Relaxed structures: Cu(111) on Ga-ended Ti2GaC(0001) (211 MAX structure)

The metal film is strained to fit the substrate, and the learned potential PET-MAD placed it. DFT then relaxed the substrate's upper half and the film's two nearest planes, with the rest of the film rigid.

The substrate's slab alone (18 C, 18 Ga and 36 Ti atoms), relaxed in r2SCAN+rVV10:
72
Lattice="9.1835 0 0 -4.5918 7.9532 0 0 0 30.3885" pbc="T T F"
Ti 1.53 0.883 5.5
Ti 4.591 0.883 5.5
Ti 7.652 0.883 5.5
Ti -0.001 3.534 5.5
Ti 3.06 3.534 5.5
Ti 6.122 3.534 5.5
Ti -1.531 6.185 5.5
Ti 1.53 6.185 5.5
Ti 4.591 6.185 5.5
C 3.06 0 6.615
C 6.121 0 6.615
C 9.182 0 6.615
C 1.529 2.651 6.615
C 4.591 2.651 6.615
C 7.652 2.651 6.615
C -0.001 5.302 6.615
C 3.06 5.302 6.615
C 6.121 5.302 6.615
Ti -0.001 1.767 7.781
Ti 3.06 1.767 7.781
Ti 6.121 1.767 7.781
Ti -1.532 4.418 7.781
Ti 1.529 4.418 7.781
Ti 4.591 4.418 7.781
Ti -3.062 7.069 7.781
Ti -0.001 7.069 7.781
Ti 3.06 7.069 7.781
Ga 1.531 0.884 9.957
Ga 4.592 0.884 9.957
Ga 7.653 0.884 9.957
Ga 0 3.535 9.957
Ga 3.061 3.535 9.957
Ga 6.122 3.535 9.957
Ga -1.531 6.186 9.957
Ga 1.531 6.186 9.957
Ga 4.592 6.186 9.957
Ti 0.003 1.774 12.144
Ti -3.056 7.067 12.144
Ti 3.056 7.069 12.144
Ti 3.069 1.775 12.164
Ti 6.115 1.771 12.163
Ti -1.529 4.415 12.158
Ti 1.535 4.422 12.158
Ti 4.595 4.412 12.163
Ti -0.004 7.073 12.158
C 0.001 0.001 13.251
C 3.059 0.004 13.286
C 6.111 0.003 13.283
C -1.53 2.648 13.286
C 1.539 2.662 13.284
C 4.593 2.653 13.319
C -3.055 5.292 13.283
C 0.001 5.303 13.286
C 3.065 5.306 13.286
Ti 1.513 0.89 14.421
Ti 7.658 0.866 14.421
Ti 0.006 3.53 14.448
Ti -1.536 6.186 14.449
Ti 1.533 6.194 14.449
Ti 4.607 6.201 14.42
Ti 4.571 0.881 14.478
Ti 6.139 3.52 14.478
Ti 3.07 3.56 14.478
Ga 6.123 1.415 16.621
Ga -0.125 1.738 16.571
Ga 2.732 1.963 16.622
Ga -1.45 4.401 16.611
Ga 1.508 4.497 16.614
Ga 4.915 4.604 16.621
Ga -0.056 7.029 16.61
Ga 3.144 6.973 16.567
Ga -3.02 7.19 16.57

The substrate's slab alone (18 C, 18 Ga and 36 Ti atoms), relaxed in r2SCAN+rVV10:
72
Lattice="9.1835 0 0 -4.5918 7.9532 0 0 0 30.3885" pbc="T T F"
Ti 1.53 0.883 5.5
Ti 4.591 0.883 5.5
Ti 7.652 0.883 5.5
Ti -0.001 3.534 5.5
Ti 3.06 3.534 5.5
Ti 6.122 3.534 5.5
Ti -1.531 6.185 5.5
Ti 1.53 6.185 5.5
Ti 4.591 6.185 5.5
C 3.06 0 6.615
C 6.121 0 6.615
C 9.182 0 6.615
C 1.529 2.651 6.615
C 4.591 2.651 6.615
C 7.652 2.651 6.615
C -0.001 5.302 6.615
C 3.06 5.302 6.615
C 6.121 5.302 6.615
Ti -0.001 1.767 7.781
Ti 3.06 1.767 7.781
Ti 6.121 1.767 7.781
Ti -1.532 4.418 7.781
Ti 1.529 4.418 7.781
Ti 4.591 4.418 7.781
Ti -3.062 7.069 7.781
Ti -0.001 7.069 7.781
Ti 3.06 7.069 7.781
Ga 1.531 0.884 9.957
Ga 4.592 0.884 9.957
Ga 7.653 0.884 9.957
Ga 0 3.535 9.957
Ga 3.061 3.535 9.957
Ga 6.122 3.535 9.957
Ga -1.531 6.186 9.957
Ga 1.531 6.186 9.957
Ga 4.592 6.186 9.957
Ti 0 1.767 12.141
Ti 3.061 1.767 12.141
Ti 6.122 1.767 12.141
Ti -1.531 4.418 12.141
Ti 1.531 4.418 12.141
Ti 4.592 4.418 12.141
Ti -3.061 7.069 12.141
Ti 0 7.069 12.141
Ti 3.061 7.069 12.141
C 0 0 13.272
C 3.061 0 13.272
C 6.122 0 13.272
C -1.531 2.651 13.272
C 1.531 2.651 13.272
C 4.592 2.651 13.272
C -3.061 5.302 13.272
C 0 5.302 13.272
C 3.061 5.302 13.272
Ti 1.531 0.883 14.435
Ti 4.592 0.883 14.435
Ti 7.653 0.883 14.435
Ti 0 3.534 14.435
Ti 3.062 3.534 14.435
Ti 6.123 3.534 14.435
Ti -1.53 6.185 14.435
Ti 1.531 6.185 14.435
Ti 4.592 6.185 14.435
Ga -0.001 1.767 16.573
Ga 3.06 1.767 16.573
Ga 6.122 1.767 16.573
Ga -1.532 4.418 16.573
Ga 1.53 4.418 16.573
Ga 4.591 4.418 16.573
Ga -3.062 7.069 16.573
Ga -0.001 7.069 16.573
Ga 3.06 7.069 16.573

The strained film alone (52 Cu atoms), relaxed in r2SCAN+rVV10:
52
Lattice="9.1835 0 0 -4.5918 7.9532 0 0 0 30.3885" pbc="T T F"
Cu 8.072 0.536 18.914
Cu 1.361 1.147 18.914
Cu 3.834 1.759 18.914
Cu 6.306 2.371 18.914
Cu -0.405 2.983 18.914
Cu 2.067 3.595 18.914
Cu 4.54 4.206 18.914
Cu -2.171 4.818 18.914
Cu 0.301 5.43 18.914
Cu 2.774 6.042 18.914
Cu 5.246 6.653 18.914
Cu -1.465 7.265 18.914
Cu 1.008 7.877 18.914
Cu 4.186 0.333 20.938
Cu 6.659 0.945 20.938
Cu -0.052 1.556 20.938
Cu 2.42 2.168 20.938
Cu 4.893 2.78 20.938
Cu -1.819 3.392 20.938
Cu 0.654 4.003 20.938
Cu 3.127 4.615 20.938
Cu 5.599 5.227 20.938
Cu -1.112 5.839 20.938
Cu 1.36 6.451 20.938
Cu 3.833 7.062 20.938
Cu -2.878 7.674 20.938
Cu 0.3 0.131 22.974
Cu 2.773 0.743 22.974
Cu 5.245 1.355 22.974
Cu 7.718 1.967 22.974
Cu 1.007 2.579 22.974
Cu 3.479 3.19 22.974
Cu 5.952 3.802 22.974
Cu -0.759 4.414 22.974
Cu 1.713 5.026 22.974
Cu 4.186 5.638 22.974
Cu -2.525 6.249 22.974
Cu -0.053 6.861 22.974
Cu 2.42 7.473 22.974
Cu 8.071 0.539 25.03
Cu 1.36 1.151 25.03
Cu 3.832 1.763 25.03
Cu 6.305 2.375 25.03
Cu -0.406 2.986 25.03
Cu 2.066 3.598 25.03
Cu 4.539 4.21 25.03
Cu -2.172 4.822 25.03
Cu 0.3 5.434 25.03
Cu 2.773 6.045 25.03
Cu 5.245 6.657 25.03
Cu -1.466 7.269 25.03
Cu 1.007 7.881 25.03
